Relaxed structures: P63/mmc C(0001) on P21/m MoTe2(001)

17 cells of C(0001) on 4 of MoTe2(001), with [5-4-10] along [100]; the film is strained by +2.9% and −3.1% in the plane and +0.0% along its normal. The learned potential PET-MAD placed the film on the substrate, for up to three pairs of terminations. DFT then relaxed up to 6 Å on each side of the interface, with the rest of the substrate held and the rest of the film rigid, and the same atoms of each slab alone.

The strained slab of P63/mmc C(0001) alone (C136), relaxed in r2SCAN+rVV10:
136
Lattice="0 6.3308 0 -13.989 0 0 0 0 24" pbc="T T F"
C -2.718 0.055 6.974
C -6.549 0.173 6.971
C -0.248 0.432 6.971
C -4.082 0.544 6.971
C -11.771 0.803 6.972
C -1.613 0.918 6.968
C -9.3 1.174 6.972
C -13.132 1.294 6.97
C -6.83 1.544 6.972
C -10.663 1.665 6.969
C -4.362 1.916 6.972
C -8.193 2.035 6.971
C -1.893 2.291 6.974
C -5.725 2.405 6.97
C -13.413 2.664 6.973
C -3.256 2.779 6.969
C -10.945 3.038 6.971
C -0.786 3.153 6.97
C -8.481 3.408 6.972
C -12.308 3.526 6.968
C -6.012 3.778 6.971
C -9.842 3.899 6.97
C -3.54 4.152 6.973
C -7.374 4.268 6.972
C -1.072 4.525 6.973
C -4.904 4.64 6.971
C -12.592 4.899 6.973
C -2.435 5.014 6.969
C -10.123 5.271 6.971
C -13.956 5.39 6.968
C -7.653 5.639 6.971
C -11.486 5.763 6.971
C -5.186 6.011 6.973
C -9.015 6.134 6.97
C -2.758 0.109 10.34
C -10.448 0.362 10.343
C -0.289 0.478 10.341
C -7.98 0.731 10.344
C -11.81 0.853 10.345
C -5.511 1.102 10.343
C -9.342 1.224 10.342
C -3.041 1.479 10.342
C -6.873 1.596 10.34
C -0.573 1.849 10.347
C -4.405 1.966 10.342
C -12.096 2.223 10.346
C -1.934 2.339 10.34
C -9.623 2.594 10.341
C -13.458 2.713 10.34
C -7.155 2.968 10.344
C -10.986 3.084 10.343
C -4.687 3.339 10.344
C -8.518 3.458 10.344
C -2.22 3.709 10.341
C -6.049 3.832 10.337
C -13.738 4.085 10.345
C -3.581 4.203 10.344
C -11.269 4.455 10.347
C -1.113 4.574 10.341
C -8.8 4.829 10.343
C -12.63 4.945 10.345
C -6.331 5.202 10.341
C -10.163 5.321 10.339
C -3.864 5.574 10.344
C -7.692 5.692 10.346
C -1.397 5.946 10.345
C -5.226 6.064 10.337
C -12.915 6.315 10.344
C -2.667 0.038 13.73
C -6.498 0.157 13.729
C -0.198 0.41 13.73
C -4.029 0.53 13.729
C -11.718 0.782 13.73
C -1.561 0.902 13.729
C -9.25 1.155 13.73
C -13.081 1.275 13.729
C -6.781 1.527 13.73
C -10.613 1.647 13.729
C -4.312 1.9 13.73
C -8.144 2.019 13.729
C -1.844 2.272 13.73
C -5.675 2.392 13.729
C -13.364 2.644 13.73
C -3.207 2.764 13.729
C -10.896 3.017 13.73
C -0.738 3.137 13.729
C -8.427 3.389 13.73
C -12.258 3.509 13.729
C -5.958 3.762 13.73
C -9.79 3.881 13.729
C -3.49 4.134 13.73
C -7.321 4.254 13.729
C -1.021 4.507 13.73
C -4.852 4.626 13.729
C -12.541 4.879 13.73
C -2.384 4.999 13.729
C -10.073 5.251 13.73
C -13.904 5.371 13.729
C -7.604 5.624 13.73
C -11.436 5.743 13.729
C -5.135 5.996 13.73
C -8.967 6.116 13.729
C -2.75 0.075 17.265
C -10.439 0.327 17.266
C -0.282 0.447 17.265
C -7.971 0.7 17.266
C -11.802 0.819 17.265
C -5.502 1.072 17.266
C -9.333 1.192 17.265
C -3.033 1.445 17.266
C -6.865 1.564 17.265
C -0.565 1.817 17.266
C -4.396 1.937 17.265
C -12.085 2.189 17.266
C -1.927 2.309 17.265
C -9.616 2.562 17.266
C -13.448 2.681 17.265
C -7.148 2.934 17.266
C -10.979 3.054 17.265
C -4.679 3.307 17.266
C -8.511 3.426 17.265
C -2.211 3.679 17.266
C -6.042 3.799 17.265
C -13.731 4.051 17.266
C -3.573 4.171 17.265
C -11.262 4.424 17.266
C -1.105 4.543 17.265
C -8.794 4.796 17.266
C -12.625 4.916 17.265
C -6.325 5.169 17.266
C -10.156 5.288 17.265
C -3.856 5.541 17.266
C -7.688 5.661 17.265
C -1.388 5.913 17.266
C -5.219 6.033 17.265
C -12.908 6.286 17.266

The interface (C136Mo16Te32), relaxed in r2SCAN+rVV10:
184
Lattice="0 6.3308 0 -13.989 0 0 0 0 38.4" pbc="T T F"
Te -11.366 3.628 6.798
Te -7.869 3.628 6.798
Te -4.371 3.628 6.798
Te -0.874 3.628 6.798
Te -13.115 0.441 7.371
Te -9.618 0.441 7.371
Te -6.12 0.441 7.371
Te -2.623 0.441 7.371
Mo -13.114 4.297 8.747
Mo -9.616 4.297 8.747
Mo -6.119 4.297 8.747
Mo -2.622 4.297 8.747
Mo -11.368 2.01 8.95
Mo -7.871 2.01 8.95
Mo -4.374 2.01 8.95
Mo -0.877 2.01 8.95
Te -11.373 5.863 10.297
Te -7.876 5.863 10.297
Te -4.378 5.863 10.297
Te -0.881 5.863 10.297
Te -13.115 2.672 10.9
Te -9.618 2.672 10.9
Te -6.12 2.672 10.9
Te -2.623 2.672 10.9
Te -13.12 6.24 13.842
Te -9.622 6.242 13.841
Te -6.124 6.241 13.841
Te -2.627 6.242 13.843
Te -11.37 3.125 14.443
Te -7.873 3.124 14.444
Te -4.375 3.124 14.444
Te -0.88 3.125 14.447
Mo -11.37 5.602 15.792
Mo -7.873 5.602 15.79
Mo -4.377 5.601 15.792
Mo -0.879 5.603 15.794
Mo -13.116 1.56 15.985
Mo -9.623 1.558 15.987
Mo -6.124 1.558 15.986
Mo -2.63 1.558 15.989
Te -13.119 4.037 17.37
Te -9.621 4.038 17.369
Te -6.125 4.037 17.369
Te -2.628 4.037 17.37
Te -11.371 0.92 17.927
Te -7.872 0.913 17.926
Te -4.38 0.915 17.928
Te -0.875 0.922 17.927
C -0.071 0.165 21.407
C -3.903 0.285 21.413
C -11.594 0.536 21.413
C -1.434 0.656 21.414
C -9.124 0.911 21.405
C -12.955 1.031 21.404
C -6.656 1.283 21.4
C -10.487 1.399 21.41
C -4.187 1.656 21.413
C -8.018 1.775 21.402
C -1.72 2.027 21.399
C -5.55 2.147 21.398
C -13.239 2.402 21.379
C -3.082 2.519 21.395
C -10.77 2.771 21.388
C -0.614 2.89 21.374
C -8.303 3.145 21.386
C -12.131 3.264 21.372
C -5.833 3.518 21.378
C -9.665 3.636 21.379
C -3.363 3.891 21.378
C -7.196 4.007 21.372
C -0.895 4.262 21.372
C -4.726 4.38 21.376
C -12.415 4.635 21.376
C -2.257 4.753 21.381
C -9.946 5.008 21.382
C -13.778 5.125 21.383
C -7.477 5.379 21.373
C -11.309 5.497 21.393
C -5.008 5.751 21.389
C -8.84 5.871 21.385
C -2.541 6.125 21.407
C -6.371 6.242 21.385
C -10.288 0.065 24.698
C -0.128 0.185 24.699
C -7.819 0.44 24.698
C -11.65 0.557 24.698
C -5.35 0.811 24.698
C -9.182 0.929 24.698
C -2.882 1.183 24.699
C -6.712 1.303 24.698
C -0.413 1.555 24.698
C -4.244 1.676 24.698
C -11.932 1.928 24.697
C -1.775 2.046 24.698
C -9.464 2.3 24.697
C -13.294 2.418 24.697
C -6.997 2.673 24.697
C -10.826 2.792 24.696
C -4.526 3.047 24.697
C -8.359 3.166 24.695
C -2.058 3.417 24.697
C -5.889 3.535 24.696
C -13.581 3.788 24.695
C -3.419 3.911 24.696
C -11.111 4.162 24.696
C -0.953 4.282 24.696
C -8.641 4.537 24.695
C -12.474 4.651 24.696
C -6.173 4.906 24.696
C -10.004 5.025 24.696
C -3.704 5.281 24.698
C -7.534 5.4 24.696
C -1.235 5.653 24.698
C -5.067 5.771 24.697
C -12.756 6.022 24.698
C -2.597 6.144 24.699
C -0.019 0.196 28.041
C -3.851 0.315 28.04
C -11.54 0.568 28.041
C -1.382 0.688 28.04
C -9.071 0.941 28.041
C -12.903 1.06 28.04
C -6.603 1.313 28.041
C -10.434 1.433 28.04
C -4.134 1.685 28.041
C -7.965 1.805 28.04
C -1.665 2.058 28.041
C -5.497 2.177 28.04
C -13.186 2.43 28.041
C -3.028 2.55 28.04
C -10.717 2.803 28.041
C -0.56 2.922 28.04
C -8.248 3.175 28.041
C -12.08 3.295 28.04
C -5.78 3.547 28.041
C -9.611 3.667 28.04
C -3.311 3.92 28.041
C -7.143 4.039 28.04
C -0.842 4.292 28.041
C -4.674 4.412 28.04
C -12.363 4.664 28.041
C -2.205 4.784 28.04
C -9.894 5.037 28.041
C -13.726 5.157 28.04
C -7.426 5.409 28.041
C -11.257 5.529 28.04
C -4.957 5.782 28.041
C -8.788 5.901 28.04
C -2.488 6.154 28.041
C -6.32 6.274 28.04
C -10.261 0.113 31.576
C -0.103 0.233 31.576
C -7.792 0.485 31.576
C -11.623 0.605 31.576
C -5.324 0.858 31.576
C -9.155 0.977 31.576
C -2.855 1.23 31.576
C -6.686 1.35 31.576
C -0.386 1.603 31.576
C -4.218 1.722 31.576
C -11.907 1.975 31.576
C -1.749 2.095 31.576
C -9.438 2.347 31.576
C -13.269 2.467 31.576
C -6.969 2.72 31.576
C -10.801 2.839 31.576
C -4.501 3.092 31.576
C -8.332 3.212 31.576
C -2.032 3.465 31.576
C -5.863 3.584 31.576
C -13.552 3.837 31.576
C -3.395 3.957 31.576
C -11.084 4.209 31.576
C -0.926 4.329 31.576
C -8.615 4.582 31.576
C -12.446 4.701 31.576
C -6.146 4.954 31.576
C -9.978 5.074 31.576
C -3.678 5.327 31.576
C -7.509 5.446 31.576
C -1.209 5.699 31.576
C -5.04 5.819 31.576
C -12.729 6.071 31.576
C -2.572 6.191 31.576
